Relaxed structures: AgBO2

In AgBO2, one O atom in 16 was replaced by H, P or S. All runs used one cell of 32 atoms, in which the atoms and the lattice relaxed.

AgBO2 (I-42d), relaxed in r2SCAN+D3(BJ):
{"group": "I-42d", "cell": {"a": 4.658, "c": 6.734}, "sites": [["Ag", "4a", 0, 0, 0], ["B", "4b", 0, 0, 0.5], ["O", "8d", 0.0898, 0.25, 0.625]]}

H substituting for O in AgBO2 (I-42d), 1 in 16, relaxed in r2SCAN:
32
Lattice="4.8749 -4.5982 -0.2142 4.8763 4.6022 -0.2582 -5.2202 -0.0356 7.1766" pbc="T T T"
O 2.404 -1.007 0.307
Ag 0.093 0.029 0.301
O 6.95 -1.09 0.434
O 3.046 1.268 0.689
O 7.475 1.276 0.783
B 3.036 -0.056 1.086
B 7.153 -0.023 1.435
Ag 4.91 2.437 1.563
Ag 4.746 -2.442 1.672
H 0.982 0.812 2.107
O 3.639 -0.463 2.267
O 5.952 0.219 2.313
O -1.486 -0.485 2.829
Ag 2.179 1.961 3.146
B 4.767 -0.02 3.195
Ag 2.141 -2.178 3.363
O 4.377 1.257 3.839
B -0.865 -0.08 3.998
O 4.99 -1.098 4.18
O -0.795 1.258 4.342
O -0.252 -1.027 4.805
Ag 2.162 -0.027 4.929
B -0.305 -2.471 5.275
Ag -2.826 -0.078 5.336
B -0.292 2.372 5.252
O 1.026 -2.732 5.946
O 0.886 1.858 6.008
O -1.465 2.793 6.148
O -1.474 -2.667 6.201
B 2.166 -2.234 6.76
B 2.148 2.118 6.775
Ag -0.19 -0.026 6.919

H substituting for O in AgBO2 (I-42d), 1 in 16, relaxed in PBEsol:
32
Lattice="4.8653 -4.5725 -0.2268 4.8602 4.5695 -0.2711 -5.2243 -0.0319 7.1918" pbc="T T T"
Ag 5.002 0.024 -0.254
O 2.423 -0.994 0.25
Ag 0.116 0.018 0.333
O 6.904 -1.071 0.408
O 3.04 1.286 0.703
O 7.462 1.283 0.785
B 3.068 -0.061 1.05
B 7.127 -0.021 1.422
Ag 4.888 2.421 1.568
Ag 4.722 -2.445 1.682
H 0.959 0.775 2.034
O 3.637 -0.49 2.25
O 5.929 0.248 2.301
O -1.502 -0.505 2.842
Ag 2.164 1.902 3.117
B 4.749 -0.02 3.182
Ag 2.128 -2.157 3.354
O 4.334 1.257 3.814
B -0.911 -0.083 4.028
O 4.999 -1.084 4.175
O -0.812 1.273 4.331
O -0.283 -1.015 4.852
Ag 2.122 -0.038 4.918
B -0.326 -2.464 5.285
Ag -2.818 -0.046 5.331
B -0.299 2.365 5.256
O 1.012 -2.731 5.944
O 0.863 1.824 6.012
O -1.483 -2.71 6.209
O -1.473 2.812 6.158
B 2.14 -2.208 6.757
B 2.135 2.092 6.765

H substituting for O in AgBO2 (I-42d), 1 in 16, relaxed in r2SCAN+D3(BJ):
32
Lattice="4.8309 -4.582 -0.202 4.8378 4.5903 -0.2095 -5.1353 -0.0105 7.0906" pbc="T T T"
Ag -0.011 0.029 0.134
O 2.223 -1.009 0.447
O 6.859 -1.092 0.463
O 2.986 1.255 0.729
O 7.504 1.244 0.763
B 2.959 -0.061 1.146
B 7.108 -0.012 1.441
Ag 4.89 2.437 1.519
Ag 4.8 -2.49 1.612
O 3.622 -0.472 2.292
O 5.925 0.278 2.317
H 1.094 0.854 2.492
O -1.437 -0.477 2.756
B 4.748 -0.015 3.196
Ag 2.216 2.077 3.219
Ag 2.137 -2.162 3.333
B -0.776 -0.069 3.905
O 4.343 1.236 3.88
O 5.001 -1.096 4.172
O -0.776 1.253 4.305
O -0.045 -1.018 4.606
Ag 2.2 0.025 4.915
B -0.242 -2.411 5.187
B -0.266 2.357 5.208
Ag -2.719 -0.098 5.3
O 1.021 -2.735 5.915
O 0.884 1.85 6.004
O -1.461 -2.36 6.09
O -1.464 2.77 6.068
B 2.164 -2.229 6.718
Ag -0.222 -0.084 6.836
B 2.133 2.177 6.752

P substituting for O in AgBO2 (I-42d), 1 in 16, spin-polarized, relaxed in r2SCAN:
32
Lattice="4.9338 -4.5693 -0.2504 4.9599 4.5999 -0.2895 -5.3337 -0.0462 7.2648" pbc="T T T"
O 2.618 -0.996 0.165
Ag 0.248 0.069 0.304
O 6.991 -1.047 0.423
O 3.08 1.308 0.646
O 7.575 1.326 0.767
B 3.151 -0.032 0.991
B 7.211 0.038 1.425
Ag 4.959 2.463 1.484
Ag 4.789 -2.455 1.731
O 3.761 -0.433 2.16
O 5.97 0.34 2.258
O 3.25 4.124 2.669
P 0.913 0.016 2.837
B 4.803 0.042 3.15
Ag 2.261 2.089 3.109
Ag 2.121 -2.141 3.368
O 4.401 1.31 3.817
B -0.717 -0.028 3.952
O 4.985 -1.056 4.14
O -1.017 1.295 4.544
Ag 2.223 0.018 4.945
O -0.668 -1.033 5.015
B -0.421 -2.431 5.325
Ag -2.974 -0.047 5.342
B -0.367 2.403 5.294
O 1.003 -2.625 5.935
O 0.874 1.912 6.04
O -1.517 -2.868 6.304
O -1.513 2.901 6.271
B 2.134 -2.151 6.785
B 2.194 2.107 6.806
Ag -0.165 0.042 6.923

P substituting for O in AgBO2 (I-42d), 1 in 16, spin-polarized, relaxed in PBEsol:
32
Lattice="4.9239 -4.546 -0.268 4.9446 4.5693 -0.2866 -5.3311 -0.0265 7.2608" pbc="T T T"
O 2.621 -0.983 0.128
Ag 0.24 0.064 0.348
O 6.969 -1.027 0.389
O 3.097 1.326 0.648
B 3.164 -0.03 0.967
O 2.634 -3.239 1.067
B 7.178 0.04 1.412
Ag 4.95 2.446 1.506
Ag 4.767 -2.442 1.735
O 3.724 -0.449 2.166
O 5.917 0.36 2.199
O 3.184 4.075 2.704
P 0.891 0.008 2.817
B 4.787 0.044 3.137
Ag 2.246 2.051 3.084
Ag 2.137 -2.099 3.358
O 4.387 1.313 3.801
B -0.736 -0.038 3.945
O 5.009 -1.047 4.115
O -1.017 1.302 4.521
Ag 2.191 0.052 4.912
O -0.658 -1.015 5.026
B -0.417 -2.42 5.319
Ag -2.97 -0.002 5.331
B -0.363 2.407 5.29
O 0.991 -2.624 5.932
O 3.395 -1.616 5.964
O 0.853 1.898 6.052
O -1.519 -2.868 6.292
B 2.124 -2.116 6.76
B 2.181 2.104 6.797
Ag -0.196 0.055 6.924

P substituting for O in AgBO2 (I-42d), 1 in 16, spin-polarized, relaxed in r2SCAN+D3(BJ):
32
Lattice="4.916 -4.5522 -0.2456 4.9459 4.5871 -0.2874 -5.3133 -0.0506 7.2296" pbc="T T T"
O 2.594 -0.99 0.167
Ag 0.245 0.061 0.297
O 6.96 -1.039 0.42
O 3.066 1.307 0.651
B 3.134 -0.032 0.991
O 2.607 -3.261 1.058
B 7.188 0.04 1.422
Ag 4.937 2.457 1.485
Ag 4.786 -2.44 1.704
O 3.75 -0.436 2.154
O 5.954 0.341 2.253
O 3.247 4.104 2.652
P 0.92 0.02 2.822
B 4.789 0.043 3.14
Ag 2.251 2.091 3.114
Ag 2.117 -2.131 3.35
O 4.386 1.309 3.798
B -0.706 -0.028 3.926
O 4.973 -1.049 4.129
O -1.012 1.291 4.516
Ag 2.212 0.014 4.932
O -0.657 -1.027 4.994
B -0.413 -2.425 5.302
Ag -2.951 -0.054 5.308
B -0.362 2.392 5.268
O 1.004 -2.623 5.905
O 0.878 1.896 6.008
O -1.501 2.886 6.245
O -1.505 -2.858 6.281
B 2.128 -2.148 6.757
B 2.189 2.098 6.776
Ag -0.176 0.045 6.902

S substituting for O in AgBO2 (I-42d), 1 in 16, relaxed in r2SCAN:
32
Lattice="4.9615 -4.5938 -0.2405 4.9726 4.6061 -0.2456 -5.3201 -0.0105 7.1648" pbc="T T T"
O 2.578 -0.998 0.199
Ag 0.153 -0.01 0.213
O 7.037 -1.07 0.431
O 3.058 1.297 0.702
O 2.659 -3.293 1.047
B 3.132 -0.045 1.034
B 7.252 0.032 1.442
Ag 4.965 -2.356 1.463
Ag 4.965 2.425 1.529
O 3.754 -0.457 2.195
O 5.972 0.313 2.198
O 3.243 4.148 2.691
S 0.931 0.071 2.761
B 4.84 0.025 3.134
Ag 2.241 2.166 3.24
Ag 2.204 -2.162 3.31
O 4.481 1.304 3.8
B -0.692 -0.019 3.85
O 5.079 -1.064 4.117
O -0.924 1.304 4.436
O -0.509 -1.012 4.9
Ag 2.26 0.005 4.93
B -0.354 -2.426 5.229
B -0.306 2.4 5.215
Ag -2.914 0.003 5.268
O 1.045 -2.653 5.887
O 0.904 1.925 6.004
O -1.488 -2.795 6.205
O -1.505 2.878 6.175
B 2.187 -2.171 6.723
B 2.225 2.142 6.761
Ag -0.162 0.051 6.856

S substituting for O in AgBO2 (I-42d), 1 in 16, relaxed in PBEsol:
32
Lattice="4.9353 -4.5628 -0.2487 4.9502 4.5791 -0.2534 -5.3053 -0.0123 7.1724" pbc="T T T"
O 2.551 -0.987 0.175
Ag 0.166 -0.018 0.248
O 6.977 -1.052 0.41
O 3.062 1.31 0.698
B 3.141 -0.045 1.008
O 2.662 -3.266 1.053
B 7.21 0.037 1.427
Ag 4.935 -2.347 1.456
Ag 4.939 2.416 1.544
O 3.738 -0.472 2.186
O 5.943 0.34 2.189
O 3.224 4.092 2.683
S 0.922 0.071 2.766
B 4.816 0.027 3.128
Ag 2.218 2.133 3.211
Ag 2.182 -2.126 3.302
O 4.438 1.302 3.787
B -0.704 -0.02 3.859
O 5.075 -1.055 4.11
O -0.948 1.308 4.425
O -0.51 -0.998 4.92
Ag 2.228 0.014 4.912
B -0.359 -2.421 5.236
B -0.313 2.392 5.22
Ag -2.9 0.006 5.266
O 1.034 -2.655 5.88
O 0.881 1.888 6.008
O -1.487 -2.799 6.21
O -1.505 2.893 6.169
B 2.165 -2.15 6.713
B 2.203 2.122 6.754
Ag -0.195 0.052 6.869

S substituting for O in AgBO2 (I-42d), 1 in 16, relaxed in r2SCAN+D3(BJ):
32
Lattice="4.9411 -4.5801 -0.2373 4.9535 4.5939 -0.2437 -5.2968 -0.0123 7.1338" pbc="T T T"
O 2.556 -0.994 0.2
Ag 0.154 -0.005 0.206
O 7.008 -1.061 0.422
O 3.041 1.296 0.708
O 2.653 -3.282 1.047
B 3.113 -0.045 1.035
B 7.225 0.031 1.436
Ag 4.944 -2.347 1.462
Ag 4.947 2.422 1.519
O 3.737 -0.461 2.192
O 5.95 0.311 2.189
S 0.935 0.074 2.745
O 3.238 4.128 2.674
B 4.821 0.026 3.124
Ag 2.226 2.165 3.243
Ag 2.192 -2.158 3.298
B -0.681 -0.019 3.828
O 4.462 1.304 3.781
O 5.062 -1.057 4.108
O -0.92 1.3 4.41
O -0.495 -1.007 4.88
Ag 2.249 0.001 4.918
B -0.348 -2.419 5.207
Ag -2.889 -0.003 5.241
B -0.308 2.392 5.198
O 1.046 -2.652 5.858
O 0.904 1.911 5.978
O -1.49 2.863 6.149
O -1.478 -2.782 6.179
B 2.18 -2.17 6.697
B 2.216 2.136 6.733
Ag -0.174 0.052 6.836
